Relaxed structures from a DFT study of Mo(NH3)F2 adsorbed on Mo/N-terminated β-Mo2N(001)

They can include metastable forms and reference structures, such as a clean host or a free molecule. Learned potentials proposed many of the starting structures, and made any amorphous part.

A slab (F2H3Mo73N37), relaxed in rev-vdW-DF2 with the first 72 atoms held:
115
Lattice="12.0037 0 0 -3.0009 9.0027 0 0 0 27.5" pbc="T T F"
Mo 1.511 1.5 6
Mo 7.512 1.5 6
Mo -1.49 4.501 6
Mo 4.511 4.501 6
Mo 1.51 7.502 6
Mo 7.512 7.502 6
N 0.01 0 6.094
N 6.012 0 6.094
N 3.011 3.001 6.094
N 9.013 3.001 6.094
N 0.01 6.002 6.094
N 6.012 6.002 6.094
Mo 4.511 1.5 6.189
Mo 10.513 1.5 6.189
Mo 1.511 4.501 6.189
Mo 7.512 4.501 6.189
Mo -1.49 7.502 6.189
Mo 4.511 7.502 6.189
Mo 3.011 0 7.997
Mo 9.013 0 7.997
Mo 0.01 3.001 7.997
Mo 6.012 3.001 7.997
Mo 3.011 6.002 7.997
Mo 9.013 6.002 7.997
N 1.511 1.5 8.091
N 7.512 1.5 8.091
N -1.49 4.501 8.091
N 4.511 4.501 8.091
N 1.51 7.502 8.091
N 7.512 7.502 8.091
Mo 0.01 0 8.185
Mo 6.012 0 8.185
Mo 3.011 3.001 8.185
Mo 9.013 3.001 8.185
Mo 0.01 6.002 8.185
Mo 6.012 6.002 8.185
Mo 4.511 1.5 9.993
Mo 10.513 1.5 9.993
Mo 1.511 4.501 9.993
Mo 7.512 4.501 9.993
Mo -1.49 7.502 9.993
Mo 4.511 7.502 9.993
N 3.011 0 10.088
N 9.013 0 10.088
N 0.01 3.001 10.088
N 6.012 3.001 10.088
N 3.011 6.002 10.088
N 9.013 6.002 10.088
Mo 1.511 1.5 10.182
Mo 7.512 1.5 10.182
Mo -1.49 4.501 10.182
Mo 4.511 4.501 10.182
Mo 1.51 7.502 10.182
Mo 7.512 7.502 10.182
Mo 0.01 0 11.99
Mo 6.012 0 11.99
Mo 3.011 3.001 11.99
Mo 9.013 3.001 11.99
Mo 0.01 6.002 11.99
Mo 6.012 6.002 11.99
N 4.511 1.5 12.084
N 10.513 1.5 12.084
N 1.511 4.501 12.084
N 7.512 4.501 12.084
N -1.49 7.502 12.084
N 4.511 7.502 12.084
Mo 3.011 0 12.178
Mo 9.013 0 12.178
Mo 0.01 3.001 12.178
Mo 6.012 3.001 12.178
Mo 3.011 6.002 12.178
Mo 9.013 6.002 12.178
N 9.018 3.001 14.038
N 6.013 6.009 14.036
N -2.973 8.989 14.046
N 6.001 0.017 14.064
N 3.014 3.005 14.067
Mo -1.463 4.469 14.055
N 0.012 6.001 14.05
Mo 7.484 7.526 14.06
Mo 1.532 1.48 14.165
Mo 7.511 1.544 14.167
Mo 10.519 1.478 14.248
Mo 4.54 4.511 14.168
Mo 1.491 7.514 14.171
Mo 4.508 7.528 14.248
Mo -1.414 7.567 14.23
Mo 4.483 1.48 14.26
Mo 1.498 4.485 14.263
Mo 7.466 4.46 14.255
Mo 0.032 0.04 16.042
Mo 0.012 2.997 15.964
Mo 2.992 5.997 15.968
Mo 0.002 8.986 15.996
Mo 6.016 8.997 15.955
Mo 2.983 3.002 16.061
Mo 8.938 2.977 16.099
Mo 6.06 3.059 16.051
Mo 5.997 5.935 16.099
Mo 0.053 6.024 16.052
Mo 3.02 8.976 16.053
N -1.425 4.476 16.171
Mo 8.928 5.91 16.224
N 7.502 7.563 16.185
N 7.487 1.453 16.326
N 4.451 4.495 16.314
N 1.532 1.493 16.357
N 1.519 7.517 16.363
Mo 7.79 4.775 17.854
F 9.058 3.204 18.224
F 6.224 6.048 18.223
H 9.202 6.093 19.799
N 8.442 5.417 19.921
H 7.687 5.878 20.437
H 8.8 4.635 20.477

A slab (F2H3Mo73N37), relaxed in rev-vdW-DF2 with the first 72 atoms held:
115
Lattice="12.0037 0 0 -3.0009 9.0027 0 0 0 27.5" pbc="T T F"
Mo 1.511 1.5 6
Mo 7.512 1.5 6
Mo -1.49 4.501 6
Mo 4.511 4.501 6
Mo 1.51 7.502 6
Mo 7.512 7.502 6
N 0.01 0 6.094
N 6.012 0 6.094
N 3.011 3.001 6.094
N 9.013 3.001 6.094
N 0.01 6.002 6.094
N 6.012 6.002 6.094
Mo 4.511 1.5 6.189
Mo 10.513 1.5 6.189
Mo 1.511 4.501 6.189
Mo 7.512 4.501 6.189
Mo -1.49 7.502 6.189
Mo 4.511 7.502 6.189
Mo 3.011 0 7.997
Mo 9.013 0 7.997
Mo 0.01 3.001 7.997
Mo 6.012 3.001 7.997
Mo 3.011 6.002 7.997
Mo 9.013 6.002 7.997
N 1.511 1.5 8.091
N 7.512 1.5 8.091
N -1.49 4.501 8.091
N 4.511 4.501 8.091
N 1.51 7.502 8.091
N 7.512 7.502 8.091
Mo 0.01 0 8.185
Mo 6.012 0 8.185
Mo 3.011 3.001 8.185
Mo 9.013 3.001 8.185
Mo 0.01 6.002 8.185
Mo 6.012 6.002 8.185
Mo 4.511 1.5 9.993
Mo 10.513 1.5 9.993
Mo 1.511 4.501 9.993
Mo 7.512 4.501 9.993
Mo -1.49 7.502 9.993
Mo 4.511 7.502 9.993
N 3.011 0 10.088
N 9.013 0 10.088
N 0.01 3.001 10.088
N 6.012 3.001 10.088
N 3.011 6.002 10.088
N 9.013 6.002 10.088
Mo 1.511 1.5 10.182
Mo 7.512 1.5 10.182
Mo -1.49 4.501 10.182
Mo 4.511 4.501 10.182
Mo 1.51 7.502 10.182
Mo 7.512 7.502 10.182
Mo 0.01 0 11.99
Mo 6.012 0 11.99
Mo 3.011 3.001 11.99
Mo 9.013 3.001 11.99
Mo 0.01 6.002 11.99
Mo 6.012 6.002 11.99
N 4.511 1.5 12.084
N 10.513 1.5 12.084
N 1.511 4.501 12.084
N 7.512 4.501 12.084
N -1.49 7.502 12.084
N 4.511 7.502 12.084
Mo 3.011 0 12.178
Mo 9.013 0 12.178
Mo 0.01 3.001 12.178
Mo 6.012 3.001 12.178
Mo 3.011 6.002 12.178
Mo 9.013 6.002 12.178
N 11.996 0.013 14.046
N 3.009 2.994 14.036
N 0.005 6.001 14.037
Mo 1.539 1.477 14.061
N 9.011 3.002 14.051
Mo 10.486 4.534 14.056
N 6.009 5.998 14.067
N 3.022 8.986 14.063
Mo 10.437 1.436 14.23
Mo 4.515 1.475 14.248
Mo 7.531 1.489 14.171
Mo 4.483 4.491 14.168
Mo -1.497 7.525 14.248
Mo 1.512 7.459 14.167
Mo 7.491 7.522 14.165
Mo 1.556 4.543 14.256
Mo 7.525 4.517 14.263
Mo 4.54 7.522 14.26
Mo 3.007 0.006 15.956
Mo 9.021 0.017 15.996
Mo 6.031 3.005 15.968
Mo 9.011 6.006 15.964
Mo 8.991 8.963 16.042
Mo 6.002 0.027 16.053
Mo 8.97 2.979 16.053
Mo 3.026 3.068 16.099
Mo 2.963 5.944 16.051
Mo 0.084 6.025 16.099
Mo 6.04 6.001 16.061
N 1.521 1.44 16.185
Mo 0.095 3.094 16.225
N 10.448 4.527 16.172
N 4.571 4.507 16.314
N 1.535 7.55 16.325
N 7.504 1.486 16.363
N 7.49 7.51 16.357
Mo 1.235 4.229 17.854
F 2.8 2.955 18.224
F -0.034 5.8 18.223
H -0.178 2.929 19.813
N 0.592 3.596 19.926
H 1.347 3.126 20.434
H 0.249 4.383 20.486

A slab (F2H3Mo73N37), relaxed in rev-vdW-DF2 with the first 72 atoms held:
115
Lattice="12.0037 0 0 -3.0009 9.0027 0 0 0 27.5" pbc="T T F"
Mo 1.511 1.5 6
Mo 7.512 1.5 6
Mo -1.49 4.501 6
Mo 4.511 4.501 6
Mo 1.51 7.502 6
Mo 7.512 7.502 6
N 0.01 0 6.094
N 6.012 0 6.094
N 3.011 3.001 6.094
N 9.013 3.001 6.094
N 0.01 6.002 6.094
N 6.012 6.002 6.094
Mo 4.511 1.5 6.189
Mo 10.513 1.5 6.189
Mo 1.511 4.501 6.189
Mo 7.512 4.501 6.189
Mo -1.49 7.502 6.189
Mo 4.511 7.502 6.189
Mo 3.011 0 7.997
Mo 9.013 0 7.997
Mo 0.01 3.001 7.997
Mo 6.012 3.001 7.997
Mo 3.011 6.002 7.997
Mo 9.013 6.002 7.997
N 1.511 1.5 8.091
N 7.512 1.5 8.091
N -1.49 4.501 8.091
N 4.511 4.501 8.091
N 1.51 7.502 8.091
N 7.512 7.502 8.091
Mo 0.01 0 8.185
Mo 6.012 0 8.185
Mo 3.011 3.001 8.185
Mo 9.013 3.001 8.185
Mo 0.01 6.002 8.185
Mo 6.012 6.002 8.185
Mo 4.511 1.5 9.993
Mo 10.513 1.5 9.993
Mo 1.511 4.501 9.993
Mo 7.512 4.501 9.993
Mo -1.49 7.502 9.993
Mo 4.511 7.502 9.993
N 3.011 0 10.088
N 9.013 0 10.088
N 0.01 3.001 10.088
N 6.012 3.001 10.088
N 3.011 6.002 10.088
N 9.013 6.002 10.088
Mo 1.511 1.5 10.182
Mo 7.512 1.5 10.182
Mo -1.49 4.501 10.182
Mo 4.511 4.501 10.182
Mo 1.51 7.502 10.182
Mo 7.512 7.502 10.182
Mo 0.01 0 11.99
Mo 6.012 0 11.99
Mo 3.011 3.001 11.99
Mo 9.013 3.001 11.99
Mo 0.01 6.002 11.99
Mo 6.012 6.002 11.99
N 4.511 1.5 12.084
N 10.513 1.5 12.084
N 1.511 4.501 12.084
N 7.512 4.501 12.084
N -1.49 7.502 12.084
N 4.511 7.502 12.084
Mo 3.011 0 12.178
Mo 9.013 0 12.178
Mo 0.01 3.001 12.178
Mo 6.012 3.001 12.178
Mo 3.011 6.002 12.178
Mo 9.013 6.002 12.178
N 0.011 0.007 14.036
N 3.029 2.988 14.046
N 0.015 6.002 14.038
N 6.014 -0.001 14.051
Mo 1.482 1.524 14.06
N 9.001 3.018 14.064
N 6.015 6.005 14.067
Mo 1.538 7.47 14.055
Mo 7.493 1.512 14.171
Mo 10.51 1.526 14.248
Mo 4.588 1.565 14.23
Mo -1.492 4.545 14.168
Mo 1.516 4.479 14.248
Mo 4.533 4.481 14.165
Mo 7.541 7.513 14.168
Mo 7.484 4.481 14.26
Mo -1.536 7.461 14.256
Mo 4.499 7.486 14.263
Mo 0.014 2.995 15.955
Mo 3.032 3.041 16.042
Mo 6.004 2.984 15.996
Mo 3.012 5.998 15.964
Mo 5.993 8.998 15.968
Mo 6.054 0.022 16.053
Mo 9.022 2.974 16.053
Mo -0.065 5.978 16.099
Mo 5.984 6.003 16.061
Mo 9.061 6.059 16.051
Mo 8.997 8.936 16.099
N 1.5 1.561 16.185
N 1.575 7.477 16.171
Mo -0.075 8.91 16.224
N 10.488 4.454 16.326
N 7.452 7.496 16.314
N 7.521 1.515 16.363
N 4.533 4.494 16.357
Mo -1.215 7.776 17.854
F 0.22 0.046 18.223
F 0.054 6.206 18.224
H 3.142 0.145 19.802
N -0.567 8.416 19.922
H -0.142 7.648 20.449
H -1.34 8.809 20.467

A slab (F2H3Mo73N37), relaxed in rev-vdW-DF2 with the first 72 atoms held:
115
Lattice="12.0037 0 0 -3.0009 9.0027 0 0 0 27.5" pbc="T T F"
Mo 1.511 1.5 6
Mo 7.512 1.5 6
Mo -1.49 4.501 6
Mo 4.511 4.501 6
Mo 1.51 7.502 6
Mo 7.512 7.502 6
N 0.01 0 6.094
N 6.012 0 6.094
N 3.011 3.001 6.094
N 9.013 3.001 6.094
N 0.01 6.002 6.094
N 6.012 6.002 6.094
Mo 4.511 1.5 6.189
Mo 10.513 1.5 6.189
Mo 1.511 4.501 6.189
Mo 7.512 4.501 6.189
Mo -1.49 7.502 6.189
Mo 4.511 7.502 6.189
Mo 3.011 0 7.997
Mo 9.013 0 7.997
Mo 0.01 3.001 7.997
Mo 6.012 3.001 7.997
Mo 3.011 6.002 7.997
Mo 9.013 6.002 7.997
N 1.511 1.5 8.091
N 7.512 1.5 8.091
N -1.49 4.501 8.091
N 4.511 4.501 8.091
N 1.51 7.502 8.091
N 7.512 7.502 8.091
Mo 0.01 0 8.185
Mo 6.012 0 8.185
Mo 3.011 3.001 8.185
Mo 9.013 3.001 8.185
Mo 0.01 6.002 8.185
Mo 6.012 6.002 8.185
Mo 4.511 1.5 9.993
Mo 10.513 1.5 9.993
Mo 1.511 4.501 9.993
Mo 7.512 4.501 9.993
Mo -1.49 7.502 9.993
Mo 4.511 7.502 9.993
N 3.011 0 10.088
N 9.013 0 10.088
N 0.01 3.001 10.088
N 6.012 3.001 10.088
N 3.011 6.002 10.088
N 9.013 6.002 10.088
Mo 1.511 1.5 10.182
Mo 7.512 1.5 10.182
Mo -1.49 4.501 10.182
Mo 4.511 4.501 10.182
Mo 1.51 7.502 10.182
Mo 7.512 7.502 10.182
Mo 0.01 0 11.99
Mo 6.012 0 11.99
Mo 3.011 3.001 11.99
Mo 9.013 3.001 11.99
Mo 0.01 6.002 11.99
Mo 6.012 6.002 11.99
N 4.511 1.5 12.084
N 10.513 1.5 12.084
N 1.511 4.501 12.084
N 7.512 4.501 12.084
N -1.49 7.502 12.084
N 4.511 7.502 12.084
Mo 3.011 0 12.178
Mo 9.013 0 12.178
Mo 0.01 3.001 12.178
Mo 6.012 3.001 12.178
Mo 3.011 6.002 12.178
Mo 9.013 6.002 12.178
N 3.025 2.98 14.048
N 8.998 3.019 14.046
N 3.012 9.002 14.048
N 0 0.006 14.068
Mo -1.478 4.509 14.14
N 0.022 5.993 14.063
N 6.012 6.004 14.051
Mo 1.509 7.485 14.139
Mo 7.506 7.524 14.148
Mo 1.495 1.497 14.152
Mo 4.563 1.54 14.249
Mo 7.501 1.51 14.151
Mo 10.514 1.514 14.249
Mo 1.513 4.487 14.247
Mo 4.524 4.49 14.15
Mo 7.463 4.459 14.248
Mo -1.485 7.498 14.248
Mo 4.511 7.501 14.254
Mo 3.027 0.016 16.003
Mo 6.06 0.005 16.043
Mo 0.012 2.996 15.98
Mo 2.998 3.046 16.037
Mo 6.013 3.002 15.981
Mo 9.02 2.951 16.037
Mo 3.014 6.002 15.982
Mo 5.967 6 16.045
Mo 8.986 5.996 16.003
Mo 6.013 9 15.983
Mo -2.913 8.94 16.107
Mo -0.087 6.086 16.162
N 1.519 1.546 16.29
N 7.51 1.509 16.34
N 10.512 4.435 16.266
N 4.516 4.488 16.337
N 1.585 7.493 16.259
N 7.455 7.509 16.279
Mo -1.407 7.417 17.77
F 9.13 6.071 18.132
F -0.052 8.875 18.134
N -1.136 7.137 19.998
H -0.483 6.36 20.144
H -0.738 7.972 20.437
H -2.018 6.9 20.461
